Relaxed point defects in Er4Zr3O12 (P-1)

Each is one defect in a periodic cell, named by the atoms that it adds and removes. Nearby atoms may have rearranged, and its site needn't be the most stable one. Unless it was free, the lattice is the bulk crystal's, which may come from another functional.

One interstitial Zr atom (Er16O48Zr13, charge -4), loosely relaxed in r2SCAN:
77
Lattice="7.3194 -6.2343 0.0047 7.2576 1.2885 -6.2786 10.5214 4.9459 6.2742" pbc="T T T"
Zr 14.623 -4.787 -6.106
Er 11.569 -3.264 -5.466
O 10.1 -1.549 -5.187
O 7.519 0.151 -4.38
Zr 14.458 -1.801 -4.35
Zr 8.301 -1.742 -4.175
Er 11.412 -0.028 -3.827
O 11.306 -4.362 -3.584
O 12.418 -1.998 -3.646
O 10.383 1.859 -3.591
Zr 16.691 -2.475 -3.147
O 9.563 -0.669 -2.713
O 15.692 -0.574 -2.692
O 8.367 -3.051 -2.573
Er 8.305 1.218 -2.572
O 13.658 3.281 -2.644
Er 9.447 -4.924 -2.49
Er 14.663 1.312 -2.458
O 14.623 -2.943 -2.424
Zr 12.582 -3.352 -2.072
O 5.974 0.884 -1.969
O 12.343 0.839 -1.93
O 18.554 1.134 -1.907
Zr 11.62 3.087 -1.943
O 10.73 -3.415 -1.149
O 9.651 2.78 -1.147
O 15.975 2.833 -1.101
Er 9.176 -1.7 -0.812
Er 14.504 4.548 -0.822
O 6.93 -1.82 -0.743
Er 15.312 -1.616 -0.703
O 13.071 -1.874 -0.619
O 1.998 0.479 -0.461
O 20.757 0.428 -0.447
O 8.247 0.479 -0.4
O 14.513 0.525 -0.324
Zr 18.771 -0.165 -0.178
O 12.378 4.137 -0.243
Zr 6.312 -0.028 0.024
Zr 12.505 0.025 -0.033
O 6.437 -4.146 0.237
O 4.305 -0.531 0.316
O 10.57 -0.482 0.389
O 16.82 -0.486 0.449
O 23.158 -0.434 0.439
O 5.747 1.867 0.613
Er 10.824 -4.625 0.698
O 11.888 1.811 0.743
Er 9.642 1.698 0.801
O 18.225 1.785 0.751
Er 16 1.695 0.889
O 9.164 -2.773 1.134
O 15.406 -2.823 1.145
O 14.499 3.385 1.152
O 6.478 -0.847 1.921
Zr 12.561 3.42 1.908
O 12.843 -0.888 1.961
O 19.07 -0.887 1.95
Zr 13.552 -2.886 2.068
O 11.507 -3.298 2.415
Er 16.689 -1.315 2.484
Er 15.658 4.855 2.456
Er 10.512 -1.223 2.563
O 10.45 3.048 2.564
O 9.254 0.666 2.701
O 16.725 2.955 2.75
O 15.592 0.605 2.753
O 12.613 1.987 3.518
O 13.747 4.336 3.511
O 14.832 -1.876 3.58
Er 13.679 0.085 3.808
Zr 10.515 1.738 4.165
O 17.589 -0.405 4.319
Zr 16.777 1.521 4.357
O 14.84 1.556 5.112
Er 13.338 3.245 5.375
O 11.113 3.155 5.516

One interstitial Zr atom (Er16O48Zr13, charge -3, atomic moments summing to 0.9 μB), loosely relaxed in r2SCAN:
77
Lattice="7.3194 -6.2343 0.0047 7.2576 1.2885 -6.2786 10.5214 4.9459 6.2742" pbc="T T T"
Zr 14.641 -4.795 -6.107
Er 11.561 -3.271 -5.468
O 10.104 -1.545 -5.177
Zr 14.466 -1.783 -4.359
O 7.51 0.174 -4.351
Zr 8.294 -1.737 -4.191
Er 11.409 -0.042 -3.829
O 11.337 -4.356 -3.564
O 12.438 -2.004 -3.63
O 10.39 1.856 -3.58
Zr 16.696 -2.474 -3.143
O 9.542 -0.654 -2.707
O 15.685 -0.572 -2.706
O 13.635 3.288 -2.658
O 8.375 -3.044 -2.589
Er 9.448 -4.922 -2.504
O 14.617 -2.96 -2.453
Er 8.311 1.19 -2.516
Er 14.666 1.327 -2.457
Zr 12.571 -3.354 -2.045
O 6.005 0.897 -1.979
O 12.343 0.839 -1.932
O 18.564 1.111 -1.936
Zr 11.606 3.069 -1.934
O 9.631 2.725 -1.156
O 10.732 -3.405 -1.134
O 15.97 2.83 -1.111
Er 9.176 -1.703 -0.814
Er 14.513 4.555 -0.82
O 6.929 -1.831 -0.727
Er 15.345 -1.607 -0.711
O 13.099 -1.872 -0.617
O 20.754 0.429 -0.458
O 2.004 0.477 -0.482
O 8.239 0.462 -0.384
O 14.519 0.521 -0.328
O 12.377 4.16 -0.282
Zr 18.754 -0.157 -0.177
Zr 6.301 -0.037 0.04
Zr 12.516 0.033 -0.048
O 6.439 -4.168 0.273
O 4.299 -0.526 0.32
O 10.578 -0.466 0.375
O 23.162 -0.434 0.448
O 16.814 -0.483 0.471
O 5.719 1.866 0.609
Er 10.791 -4.633 0.705
O 11.888 1.823 0.724
O 18.214 1.798 0.728
Er 9.641 1.7 0.805
Er 15.993 1.695 0.894
O 15.405 -2.833 1.13
O 9.184 -2.726 1.146
O 14.491 3.386 1.145
O 19.069 -0.891 1.943
O 6.474 -0.843 1.925
Zr 12.56 3.418 1.906
Zr 13.565 -2.884 2.04
O 12.813 -0.901 1.97
O 11.518 -3.279 2.446
Er 16.688 -1.316 2.499
Er 10.506 -1.194 2.507
Er 15.656 4.847 2.458
O 10.442 3.04 2.579
O 9.274 0.651 2.697
O 15.593 0.606 2.761
O 16.727 2.953 2.751
O 12.611 1.989 3.515
O 13.745 4.335 3.504
O 14.801 -1.883 3.56
Er 13.682 0.094 3.806
Zr 10.523 1.733 4.181
O 17.59 -0.402 4.326
Zr 16.779 1.524 4.359
O 14.847 1.555 5.119
Er 13.347 3.246 5.37
O 11.124 3.143 5.538

One interstitial Zr atom (Er16O48Zr13, charge -1, atomic moments summing to 0.9 μB), loosely relaxed in r2SCAN:
77
Lattice="7.3194 -6.2343 0.0047 7.2576 1.2885 -6.2786 10.5214 4.9459 6.2742" pbc="T T T"
Zr 7.284 1.287 -6.252
O 13.874 -3.113 -5.619
Er 11.613 -3.27 -5.466
O 10.082 -1.533 -5.193
Zr 14.432 -1.507 -4.421
O 7.519 0.282 -4.368
Zr 8.297 -1.693 -4.205
Er 11.316 0.001 -3.839
O 12.411 -1.905 -3.68
O 10.131 1.858 -3.718
O 11.364 -4.343 -3.588
Zr 16.738 -2.423 -3.082
O 14.628 -3.057 -2.752
O 15.603 -0.573 -2.767
O 9.502 -0.673 -2.699
O 8.359 -3.031 -2.594
O 13.634 3.289 -2.593
Er 9.472 -4.903 -2.488
Er 8.308 1.16 -2.414
Er 14.668 1.364 -2.447
Zr 12.598 -3.303 -2.144
O 12.238 0.874 -1.96
O 18.6 1.084 -1.963
O 6.005 0.883 -1.949
Zr 11.608 3.059 -1.791
O 10.773 -3.412 -1.171
O 9.551 2.656 -1.171
O 15.993 2.835 -1.115
Er 9.207 -1.76 -0.794
Er 14.49 4.543 -0.822
O 13.15 -1.853 -0.75
Er 15.402 -1.591 -0.715
O 6.944 -2.003 -0.455
O 8.243 0.363 -0.363
O 1.972 0.506 -0.429
O 14.5 0.547 -0.356
O 20.751 0.47 -0.442
O 12.359 4.236 -0.277
Zr 18.735 -0.105 -0.149
Zr 12.514 0.022 -0.086
Zr 6.275 -0.026 0.014
O 4.3 -0.518 0.3
O 10.593 -0.507 0.383
O 23.146 -0.494 0.394
O 16.784 -0.446 0.494
O 11.861 1.87 0.617
Er 10.846 -4.593 0.698
O 5.768 1.837 0.677
O 18.194 1.827 0.736
Er 9.623 1.681 0.81
Er 15.965 1.705 0.88
O 9.226 -2.876 1.137
O 15.42 -2.826 1.135
O 14.472 3.382 1.154
O 12.835 -0.917 1.938
Zr 12.542 3.425 1.909
O 19.046 -0.874 1.968
O 6.451 -0.787 1.953
Zr 13.599 -2.905 2.088
Er 15.633 4.87 2.442
O 11.552 -3.307 2.531
Er 16.685 -1.323 2.489
Er 10.559 -1.222 2.505
O 10.448 3.022 2.571
O 9.298 0.621 2.704
O 15.618 0.635 2.772
O 16.74 3.009 2.789
O 12.636 1.986 3.504
O 13.736 4.358 3.508
O 14.803 -1.874 3.569
Er 13.708 0.094 3.813
Zr 10.526 1.684 4.146
Zr 16.803 1.567 4.292
O 17.543 -0.394 4.369
O 14.944 1.564 5.165
Er 13.378 3.24 5.36
O 11.134 3.122 5.496

One interstitial Zr atom (Er16O48Zr13, charge +1, atomic moments summing to 0.9 μB), loosely relaxed in r2SCAN:
77
Lattice="7.3194 -6.2343 0.0047 7.2576 1.2885 -6.2786 10.5214 4.9459 6.2742" pbc="T T T"
O 13.898 -3.113 -5.656
Er 11.645 -3.256 -5.457
O 10.079 -1.538 -5.178
Zr 14.434 -1.542 -4.47
O 7.513 0.314 -4.35
Zr 8.296 -1.644 -4.179
Er 11.328 -0.045 -3.846
O 12.426 -1.922 -3.7
O 11.35 -4.351 -3.586
O 10.228 1.868 -3.629
Zr 16.697 -2.475 -3.142
O 14.62 -3.026 -2.736
O 9.494 -0.646 -2.696
O 15.846 -0.585 -2.66
O 8.361 -3.017 -2.596
O 13.649 3.207 -2.589
Er 9.463 -4.904 -2.458
Er 8.276 1.176 -2.407
Er 14.746 1.329 -2.443
Zr 12.56 -3.317 -2.157
O 12.276 0.818 -1.982
O 5.993 0.895 -1.927
O 18.562 0.969 -1.939
Zr 11.641 2.826 -1.817
O 10.756 -3.429 -1.163
O 9.547 2.843 -1.151
O 15.995 2.821 -1.11
O 13.085 -1.84 -0.767
Er 9.208 -1.746 -0.812
Er 14.43 4.54 -0.831
Er 15.293 -1.631 -0.707
O 19.496 -1.837 -0.626
O 6.958 -1.985 -0.465
O 8.24 0.426 -0.364
O 1.976 0.491 -0.396
O 20.777 0.513 -0.394
O 14.5 0.524 -0.342
Zr 12.527 0.018 -0.052
Zr 6.289 -0.022 0.042
Zr 18.811 0.032 0.005
O 4.316 -0.528 0.332
O 16.841 -0.495 0.386
O 23.138 -0.518 0.385
O 10.576 -0.431 0.354
O 11.858 1.98 0.459
Er 10.843 -4.607 0.702
Er 9.609 1.742 0.803
O 5.731 1.836 0.757
O 18.188 1.852 0.763
Er 15.941 1.708 0.875
O 9.269 -2.847 1.142
O 14.388 3.382 1.114
O 15.381 -2.81 1.158
O 12.825 -0.9 1.917
O 19.092 -0.886 1.934
O 6.54 -0.824 1.971
Zr 12.531 3.376 1.99
Zr 13.576 -2.923 2.151
Er 10.541 -1.18 2.397
Er 15.613 4.869 2.44
Er 16.674 -1.334 2.454
O 10.456 3.013 2.588
O 11.516 -3.212 2.731
O 9.323 0.642 2.687
O 15.623 0.607 2.747
O 16.72 3.006 2.766
O 12.618 1.936 3.499
O 13.716 4.334 3.518
O 14.785 -1.888 3.581
Er 13.724 0.074 3.824
Zr 10.521 1.639 4.17
O 17.566 -0.406 4.336
Zr 16.808 1.565 4.275
O 14.951 1.559 5.152
Er 13.396 3.232 5.39
O 11.151 3.089 5.502
Zr 10.528 4.909 6.26

One interstitial Zr atom (Er16O48Zr13, charge +3, atomic moments summing to 0.8 μB), loosely relaxed in r2SCAN:
77
Lattice="7.3194 -6.2343 0.0047 7.2576 1.2885 -6.2786 10.5214 4.9459 6.2742" pbc="T T T"
Er 11.587 -3.262 -5.493
O 10.059 -1.52 -5.177
Zr 14.351 -1.535 -4.644
O 7.475 0.287 -4.364
Zr 8.269 -1.664 -4.178
Er 11.273 -0.041 -3.869
O 12.448 -1.894 -3.773
O 10.072 1.918 -3.726
O 11.337 -4.33 -3.598
Zr 16.686 -2.468 -3.144
O 14.661 -3.062 -2.939
O 9.481 -0.62 -2.693
O 8.347 -3.002 -2.568
O 16.005 -0.624 -2.556
Er 9.43 -4.902 -2.49
Er 8.194 1.128 -2.451
O 13.605 3.181 -2.535
Er 14.778 1.328 -2.434
Zr 12.538 -3.307 -2.218
O 12.22 0.835 -1.999
O 5.975 0.948 -1.912
O 18.582 1.003 -1.94
Zr 11.69 2.822 -1.678
O 10.766 -3.396 -1.176
O 9.546 2.932 -1.188
O 15.993 2.807 -1.125
O 13.117 -1.829 -0.866
Er 9.216 -1.736 -0.833
Er 14.46 4.548 -0.81
Er 15.299 -1.573 -0.613
O 19.543 -1.875 -0.488
O 6.973 -1.956 -0.421
O 1.962 0.481 -0.434
O 8.23 0.458 -0.39
O 20.762 0.5 -0.425
O 14.476 0.525 -0.341
Zr 12.502 -0.017 -0.099
Zr 18.805 0.049 0.012
Zr 6.295 0.023 0.072
O 4.32 -0.521 0.32
O 6.558 -4.352 0.44
O 10.568 -0.46 0.363
O 16.833 -0.476 0.422
O 23.131 -0.504 0.401
O 11.82 1.96 0.391
Er 10.82 -4.655 0.605
Er 9.581 1.736 0.809
O 5.685 1.833 0.834
O 18.183 1.853 0.762
Er 15.933 1.713 0.897
O 14.397 3.372 1.115
O 9.233 -2.933 1.169
O 15.353 -2.838 1.161
O 12.828 -0.944 1.886
O 19.068 -0.861 1.936
O 6.581 -0.839 1.971
Zr 12.525 3.407 1.952
Zr 13.579 -2.927 2.197
Er 10.611 -1.12 2.425
Er 15.597 4.855 2.444
Er 16.687 -1.334 2.477
O 10.449 3 2.546
O 9.314 0.62 2.67
O 15.629 0.599 2.765
O 16.709 3.001 2.796
O 11.457 -3.172 2.888
O 12.608 1.945 3.456
O 13.688 4.346 3.49
O 14.778 -1.904 3.581
Er 13.718 0.092 3.807
Zr 10.525 1.662 4.155
O 17.577 -0.432 4.315
Zr 16.791 1.533 4.303
O 14.916 1.574 5.135
Er 13.383 3.233 5.357
O 11.133 3.096 5.484
Zr 10.511 4.894 6.238

One interstitial Zr atom (Er16O48Zr13, charge +4), loosely relaxed in HSE06:
77
Lattice="7.3194 -6.2343 0.0047 7.2576 1.2885 -6.2786 10.5214 4.9459 6.2742" pbc="T T T"
Er 11.576 -3.26 -5.507
O 10.069 -1.495 -5.17
Zr 14.293 -1.501 -4.731
O 7.495 0.278 -4.378
Zr 8.282 -1.669 -4.163
Er 11.279 -0.019 -3.873
O 12.482 -1.881 -3.805
O 10.083 1.949 -3.726
O 11.348 -4.302 -3.59
O 18.675 -1.883 -3.247
O 14.73 -3.04 -3.054
Zr 16.7 -2.457 -3.147
O 9.49 -0.609 -2.69
O 16.015 -0.633 -2.558
Er 9.43 -4.892 -2.497
O 8.354 -2.986 -2.54
Er 8.2 1.129 -2.494
O 13.603 3.192 -2.494
Er 14.807 1.329 -2.423
Zr 12.537 -3.286 -2.231
O 12.241 0.842 -1.978
O 6.002 1.013 -1.904
O 18.593 1.036 -1.919
Zr 11.79 2.808 -1.572
O 10.79 -3.375 -1.16
O 9.655 3.002 -1.244
O 16.016 2.806 -1.127
O 13.161 -1.814 -0.91
Er 9.233 -1.715 -0.841
Er 14.505 4.57 -0.788
Er 15.334 -1.526 -0.591
O 6.987 -1.911 -0.415
O 19.613 -1.904 -0.372
O 1.963 0.48 -0.443
O 8.244 0.504 -0.412
O 20.775 0.494 -0.443
O 14.483 0.525 -0.323
Zr 12.513 -0.051 -0.094
Zr 18.829 0.059 0.029
Zr 6.316 0.075 0.075
O 4.344 -0.5 0.306
O 6.528 -4.307 0.351
O 10.585 -0.482 0.393
O 16.864 -0.455 0.43
O 23.151 -0.473 0.426
O 11.838 1.934 0.393
Er 10.814 -4.684 0.582
Er 9.594 1.739 0.823
O 18.221 1.841 0.795
Er 15.959 1.728 0.907
O 5.668 1.838 0.89
O 15.357 -2.837 1.149
O 14.434 3.388 1.131
O 9.167 -2.977 1.224
O 12.827 -0.987 1.885
O 19.079 -0.842 1.948
Zr 12.553 3.434 1.943
O 6.591 -0.822 1.957
Zr 13.608 -2.924 2.218
Er 16.716 -1.319 2.485
Er 10.63 -1.105 2.476
O 10.473 3.01 2.522
Er 15.61 4.862 2.454
O 9.338 0.632 2.672
O 15.655 0.61 2.776
O 16.734 3.014 2.804
O 12.615 1.956 3.451
O 13.694 4.36 3.482
O 14.798 -1.909 3.578
Er 13.738 0.108 3.803
Zr 10.545 1.692 4.145
O 17.592 -0.424 4.312
Zr 16.796 1.534 4.313
O 14.913 1.582 5.126
Er 13.391 3.241 5.35
O 11.128 3.129 5.46
Zr 10.519 4.909 6.228

One interstitial Zr atom (Er16O48Zr13, charge +3, atomic moments summing to 0.8 μB), relaxed in HSE06:
77
Lattice="7.3194 -6.2343 0.0047 7.2576 1.2885 -6.2786 10.5214 4.9459 6.2742" pbc="T T T"
Er 11.59 -3.265 -5.494
O 10.052 -1.515 -5.172
Zr 14.347 -1.546 -4.638
O 7.478 0.28 -4.37
Zr 8.267 -1.667 -4.171
Er 11.265 -0.041 -3.864
O 12.448 -1.896 -3.779
O 10.074 1.926 -3.718
O 11.348 -4.327 -3.593
Zr 16.689 -2.469 -3.141
O 14.661 -3.057 -2.947
O 9.467 -0.622 -2.692
O 8.344 -3.002 -2.564
O 16.001 -0.634 -2.565
Er 9.431 -4.905 -2.493
Er 8.189 1.133 -2.452
O 13.607 3.182 -2.53
Er 14.788 1.329 -2.437
Zr 12.541 -3.303 -2.219
O 12.213 0.85 -1.996
O 5.978 0.957 -1.904
O 18.579 1.01 -1.933
Zr 11.694 2.833 -1.686
O 10.774 -3.403 -1.175
O 9.555 2.929 -1.195
O 16 2.804 -1.129
O 13.118 -1.813 -0.885
Er 9.211 -1.739 -0.829
Er 14.455 4.55 -0.809
Er 15.301 -1.569 -0.614
O 19.536 -1.87 -0.5
O 6.968 -1.958 -0.421
O 1.959 0.477 -0.437
O 8.225 0.456 -0.391
O 20.758 0.5 -0.421
O 14.475 0.52 -0.348
Zr 12.5 -0.01 -0.103
Zr 18.806 0.049 0.015
Zr 6.297 0.016 0.075
O 4.322 -0.516 0.327
O 10.574 -0.46 0.364
O 16.836 -0.472 0.424
O 23.135 -0.503 0.398
O 11.827 1.962 0.394
O 6.564 -4.357 0.452
Er 10.818 -4.661 0.605
Er 9.586 1.739 0.804
O 18.187 1.843 0.78
Er 15.935 1.712 0.894
O 5.685 1.816 0.852
O 14.393 3.379 1.116
O 9.22 -2.935 1.178
O 15.345 -2.83 1.16
O 12.824 -0.952 1.877
O 19.074 -0.871 1.932
O 6.59 -0.856 1.967
Zr 12.526 3.4 1.957
Zr 13.575 -2.931 2.199
Er 10.614 -1.126 2.426
Er 15.596 4.856 2.442
Er 16.684 -1.331 2.478
O 10.452 3.001 2.542
O 9.328 0.621 2.668
O 15.633 0.604 2.768
O 16.712 3.002 2.793
O 11.457 -3.178 2.89
O 12.605 1.945 3.461
O 13.686 4.343 3.488
O 14.767 -1.907 3.577
Er 13.72 0.091 3.809
Zr 10.527 1.665 4.148
O 17.57 -0.421 4.319
Zr 16.79 1.541 4.299
O 14.92 1.569 5.136
Er 13.383 3.235 5.36
O 11.13 3.107 5.467
Zr 10.511 4.895 6.235

One interstitial Zr atom (Er16O48Zr13, charge +2), loosely relaxed in HSE06:
77
Lattice="7.3194 -6.2343 0.0047 7.2576 1.2885 -6.2786 10.5214 4.9459 6.2742" pbc="T T T"
O 13.872 -3.113 -5.708
Er 11.619 -3.257 -5.477
O 10.055 -1.525 -5.175
Zr 14.414 -1.591 -4.53
O 7.477 0.293 -4.361
Zr 8.268 -1.654 -4.185
Er 11.269 -0.049 -3.851
O 12.423 -1.903 -3.738
O 10.083 1.92 -3.713
O 11.357 -4.34 -3.593
Zr 16.682 -2.465 -3.153
O 14.63 -3.041 -2.803
O 9.456 -0.621 -2.695
O 8.349 -3.008 -2.598
O 15.99 -0.624 -2.572
O 13.629 3.191 -2.571
Er 9.443 -4.904 -2.489
Er 8.192 1.147 -2.406
Er 14.786 1.341 -2.45
Zr 12.551 -3.302 -2.195
O 12.198 0.864 -2.004
O 5.968 0.92 -1.905
O 18.58 0.999 -1.944
Zr 11.63 2.877 -1.798
O 10.764 -3.419 -1.182
O 9.507 2.868 -1.185
O 15.997 2.814 -1.126
O 13.09 -1.806 -0.837
Er 9.199 -1.748 -0.818
Er 14.425 4.544 -0.825
O 19.483 -1.825 -0.621
Er 15.287 -1.6 -0.641
O 6.957 -1.985 -0.462
O 8.227 0.425 -0.367
O 1.968 0.482 -0.433
O 14.479 0.522 -0.371
O 20.757 0.511 -0.396
Zr 12.499 0.039 -0.105
Zr 18.796 0.045 0.003
Zr 6.299 -0.036 0.078
O 4.319 -0.517 0.348
O 10.573 -0.426 0.343
O 16.826 -0.476 0.419
O 23.137 -0.517 0.374
O 11.84 1.987 0.44
Er 10.835 -4.629 0.631
O 5.715 1.804 0.813
Er 9.599 1.752 0.792
O 18.171 1.855 0.757
Er 15.925 1.709 0.879
O 14.37 3.384 1.105
O 9.276 -2.869 1.152
O 15.355 -2.816 1.164
O 12.829 -0.913 1.881
O 19.082 -0.893 1.919
O 6.603 -0.869 1.979
Zr 12.524 3.374 1.989
Zr 13.565 -2.928 2.174
Er 10.609 -1.146 2.385
Er 15.597 4.861 2.43
Er 16.67 -1.332 2.472
O 10.447 3.006 2.576
O 9.342 0.622 2.668
O 11.483 -3.198 2.756
O 15.623 0.606 2.755
O 16.707 3.002 2.762
O 12.611 1.944 3.495
O 13.696 4.34 3.501
O 14.76 -1.897 3.577
Er 13.72 0.08 3.82
Zr 10.524 1.654 4.166
O 17.562 -0.4 4.33
Zr 16.794 1.567 4.271
O 14.942 1.561 5.146
Er 13.395 3.239 5.374
O 11.146 3.096 5.49
Zr 10.518 4.898 6.246

One interstitial Zr atom (Er16O48Zr13, charge +1, atomic moments summing to 0.9 μB), loosely relaxed in HSE06:
77
Lattice="7.3194 -6.2343 0.0047 7.2576 1.2885 -6.2786 10.5214 4.9459 6.2742" pbc="T T T"
O 13.904 -3.119 -5.641
Er 11.647 -3.258 -5.458
O 10.073 -1.534 -5.174
Zr 14.431 -1.55 -4.459
O 7.517 0.306 -4.357
Zr 8.294 -1.649 -4.173
Er 11.32 -0.042 -3.843
O 12.426 -1.922 -3.703
O 11.361 -4.348 -3.581
O 10.233 1.873 -3.622
Zr 16.698 -2.475 -3.141
O 14.619 -3.024 -2.735
O 9.482 -0.649 -2.695
O 15.84 -0.59 -2.667
O 8.357 -3.019 -2.593
O 13.648 3.205 -2.585
Er 9.466 -4.904 -2.457
Er 8.276 1.18 -2.406
Er 14.755 1.326 -2.445
Zr 12.565 -3.312 -2.16
O 12.272 0.834 -1.976
O 5.99 0.905 -1.92
O 18.558 0.979 -1.931
Zr 11.642 2.835 -1.831
O 10.765 -3.432 -1.162
O 9.563 2.834 -1.159
O 16.002 2.818 -1.114
O 13.088 -1.827 -0.783
Er 9.2 -1.748 -0.806
Er 14.428 4.542 -0.83
Er 15.299 -1.632 -0.712
O 19.49 -1.832 -0.642
O 6.95 -1.981 -0.476
O 8.236 0.426 -0.364
O 1.972 0.49 -0.396
O 20.773 0.512 -0.393
O 14.497 0.517 -0.346
Zr 12.526 0.02 -0.054
Zr 6.29 -0.024 0.044
Zr 18.812 0.03 0.005
O 4.32 -0.522 0.337
O 16.845 -0.494 0.386
O 23.142 -0.517 0.385
O 10.581 -0.431 0.355
O 11.866 1.976 0.467
Er 10.838 -4.607 0.707
Er 9.616 1.744 0.797
O 5.73 1.824 0.774
O 18.191 1.842 0.777
Er 15.941 1.706 0.87
O 9.253 -2.839 1.15
O 14.381 3.387 1.113
O 15.371 -2.807 1.156
O 12.826 -0.908 1.91
O 19.098 -0.898 1.929
O 6.544 -0.837 1.967
Zr 12.533 3.367 1.998
Zr 13.572 -2.926 2.157
Er 10.541 -1.185 2.397
Er 15.612 4.868 2.441
Er 16.67 -1.335 2.452
O 10.46 3.014 2.584
O 11.518 -3.215 2.728
O 9.335 0.644 2.685
O 15.63 0.608 2.748
O 16.723 3.005 2.758
O 12.616 1.935 3.507
O 13.709 4.333 3.517
O 14.777 -1.892 3.577
Er 13.727 0.071 3.824
Zr 10.522 1.644 4.164
O 17.559 -0.395 4.341
Zr 16.805 1.574 4.267
O 14.956 1.554 5.152
Er 13.398 3.236 5.394
O 11.148 3.1 5.488
Zr 10.527 4.911 6.259

One interstitial Zr atom (Er16O48Zr13), loosely relaxed in HSE06:
77
Lattice="7.3194 -6.2343 0.0047 7.2576 1.2885 -6.2786 10.5214 4.9459 6.2742" pbc="T T T"
O 13.902 -3.119 -5.632
Er 11.648 -3.255 -5.452
O 10.067 -1.54 -5.182
Zr 14.432 -1.529 -4.438
O 7.527 0.312 -4.363
Zr 8.299 -1.646 -4.161
Er 11.335 -0.031 -3.84
O 12.414 -1.928 -3.701
O 11.353 -4.353 -3.585
O 10.285 1.857 -3.587
Zr 16.698 -2.475 -3.142
O 14.605 -3.01 -2.708
O 9.494 -0.673 -2.705
O 15.789 -0.574 -2.702
O 8.351 -3.028 -2.589
O 13.661 3.211 -2.588
Er 9.477 -4.901 -2.442
Er 8.321 1.21 -2.425
Er 14.74 1.316 -2.448
Zr 12.572 -3.305 -2.151
O 12.297 0.814 -1.965
O 5.978 0.899 -1.928
O 18.547 0.973 -1.925
Zr 11.643 2.813 -1.85
O 10.76 -3.437 -1.16
O 9.584 2.822 -1.155
O 16.007 2.825 -1.105
O 13.071 -1.839 -0.756
Er 9.201 -1.741 -0.796
Er 15.299 -1.652 -0.758
Er 14.426 4.538 -0.836
O 19.492 -1.833 -0.651
O 6.942 -1.978 -0.488
O 8.235 0.429 -0.369
O 1.969 0.494 -0.38
O 20.774 0.515 -0.394
O 14.499 0.528 -0.341
Zr 6.281 -0.011 0.017
Zr 12.535 0.007 -0.026
Zr 18.813 0.022 0.004
O 4.317 -0.532 0.332
O 16.848 -0.496 0.37
O 23.141 -0.52 0.386
O 10.581 -0.434 0.36
O 11.875 1.973 0.48
O 5.746 1.835 0.748
Er 10.837 -4.588 0.754
Er 9.616 1.737 0.787
O 18.195 1.834 0.79
Er 15.943 1.706 0.864
O 9.232 -2.827 1.145
O 14.382 3.389 1.115
O 15.376 -2.804 1.155
O 12.838 -0.903 1.919
O 19.103 -0.897 1.929
O 6.52 -0.818 1.956
Zr 12.531 3.366 1.997
Zr 13.566 -2.932 2.148
Er 16.658 -1.34 2.437
Er 10.496 -1.215 2.416
Er 15.614 4.873 2.443
O 10.465 3.023 2.579
O 11.532 -3.229 2.703
O 15.629 0.61 2.743
O 9.323 0.667 2.695
O 16.724 3.009 2.758
O 12.615 1.931 3.507
O 13.71 4.331 3.521
O 14.785 -1.887 3.581
Er 13.725 0.065 3.822
Zr 10.516 1.642 4.152
O 17.553 -0.395 4.34
Zr 16.806 1.577 4.268
O 14.955 1.552 5.15
Er 13.396 3.237 5.4
O 11.144 3.107 5.474
Zr 10.526 4.919 6.26

One interstitial Zr atom (Er16O48Zr13, charge -1, atomic moments summing to 0.9 μB), loosely relaxed in HSE06:
77
Lattice="7.3194 -6.2343 0.0047 7.2576 1.2885 -6.2786 10.5214 4.9459 6.2742" pbc="T T T"
Zr 7.281 1.289 -6.256
O 13.884 -3.12 -5.602
Er 11.619 -3.271 -5.466
O 10.076 -1.531 -5.191
Zr 14.429 -1.514 -4.408
O 7.521 0.275 -4.378
Zr 8.296 -1.694 -4.201
Er 11.312 0.001 -3.838
O 12.416 -1.905 -3.68
O 10.131 1.854 -3.719
O 11.37 -4.341 -3.583
Zr 16.732 -2.438 -3.087
O 15.596 -0.586 -2.774
O 14.624 -3.056 -2.75
O 9.493 -0.676 -2.7
O 8.356 -3.031 -2.594
O 13.632 3.29 -2.587
Er 9.473 -4.905 -2.486
Er 14.675 1.357 -2.45
Er 8.31 1.163 -2.416
Zr 12.598 -3.302 -2.148
O 12.24 0.877 -1.957
O 18.601 1.089 -1.954
O 6.003 0.891 -1.943
Zr 11.609 3.059 -1.801
O 10.779 -3.416 -1.168
O 9.567 2.649 -1.179
O 15.998 2.833 -1.119
Er 9.2 -1.758 -0.79
O 13.148 -1.843 -0.767
Er 14.489 4.547 -0.821
Er 15.404 -1.587 -0.715
O 6.938 -1.999 -0.468
O 8.239 0.363 -0.364
O 1.966 0.505 -0.429
O 14.5 0.544 -0.359
O 20.749 0.469 -0.44
O 12.352 4.241 -0.29
Zr 18.74 -0.104 -0.145
Zr 12.517 0.021 -0.088
Zr 6.275 -0.028 0.016
O 4.302 -0.511 0.304
O 10.599 -0.504 0.378
O 23.148 -0.492 0.395
O 16.792 -0.439 0.494
O 11.871 1.866 0.625
Er 10.843 -4.593 0.704
O 5.77 1.828 0.694
O 18.196 1.823 0.748
Er 9.628 1.681 0.804
Er 15.967 1.705 0.878
O 9.21 -2.866 1.147
O 15.41 -2.821 1.136
O 14.464 3.388 1.154
O 12.84 -0.924 1.934
O 6.456 -0.801 1.948
Zr 12.543 3.417 1.918
O 19.049 -0.89 1.966
Zr 13.594 -2.907 2.097
Er 15.634 4.872 2.444
O 11.547 -3.304 2.529
Er 16.684 -1.322 2.489
Er 10.564 -1.213 2.504
O 10.451 3.02 2.568
O 9.307 0.624 2.705
O 15.623 0.636 2.772
O 16.743 3.011 2.781
O 12.634 1.988 3.512
O 13.731 4.358 3.505
O 14.797 -1.876 3.566
Er 13.711 0.093 3.814
Zr 10.526 1.688 4.142
Zr 16.801 1.576 4.282
O 17.534 -0.382 4.374
O 14.949 1.559 5.165
Er 13.377 3.245 5.364
O 11.13 3.132 5.48
